Relaxed structures from a DFT study of rutile TiO2; (001) film clamped to the lattice of SnO2

They can include metastable forms, forms that only their symmetry keeps from distorting, and reference structures, such as a clean host or a free molecule. Many lattices were held, and may come from another functional. Learned potentials proposed many of the starting structures, and made any amorphous part.

A crystal, started in the rutile structure (TiO2), loosely relaxed in PBEsol while clamped as a (001) film:
{"group": "Ima2", "cell": {"a": 11.57, "b": 6.744, "c": 6.744}, "sites": [["O", "4a", 0, 0, 0.0513], ["O", "4a", 0, 0, 0.4339], ["O", "4b", 0.25, 0.0001, 0.0521], ["O", "4b", 0.25, 0.5026, 0.9347], ["O", "8c", 0.1243, 0.1897, 0.7474], ["O", "8c", 0.1247, 0.6932, 0.2479], ["Ti", "4a", 0, 0, 0.7693], ["Ti", "4b", 0.25, 0.0206, 0.7672], ["Ti", "8c", 0.1249, 0.5241, 0.7558]]}

A crystal, started in the rutile structure (TiO2), relaxed in PBEsol while clamped as a (001) film:
{"group": "I-4", "cell": {"a": 6.744, "c": 11.563}, "sites": [["O", "8g", 0.0568, 0.2492, 0.937], ["O", "8g", 0.0571, 0.2502, 0.1879], ["O", "8g", 0.0597, 0.2521, 0.437], ["O", "8g", 0.0607, 0.2499, 0.688], ["Ti", "8g", 0.2219, 0.7545, 0.1872], ["Ti", "8g", 0.2297, 0.2694, 0.5624]]}

A crystal, started in the rutile structure (TiO2), relaxed in r2SCAN+rVV10 while clamped as a (001) film:
{"group": "I-4", "cell": {"a": 6.713, "c": 11.612}, "sites": [["O", "8g", 0.0564, 0.2493, 0.937], ["O", "8g", 0.0566, 0.2501, 0.1879], ["O", "8g", 0.0581, 0.2517, 0.4373], ["O", "8g", 0.0591, 0.2497, 0.6878], ["Ti", "8g", 0.2252, 0.7551, 0.1873], ["Ti", "8g", 0.2312, 0.2652, 0.5623]]}

A crystal, started in the rutile structure (TiO2), relaxed in LDA while clamped as a (001) film:
{"group": "I-4", "cell": {"a": 6.681, "c": 11.461}, "sites": [["O", "8g", 0.0564, 0.2498, 0.9375], ["O", "8g", 0.0567, 0.2501, 0.1875], ["O", "8g", 0.0575, 0.251, 0.4368], ["O", "8g", 0.0581, 0.25, 0.6881], ["Ti", "8g", 0.2272, 0.7538, 0.1873], ["Ti", "8g", 0.2324, 0.2655, 0.5624]]}
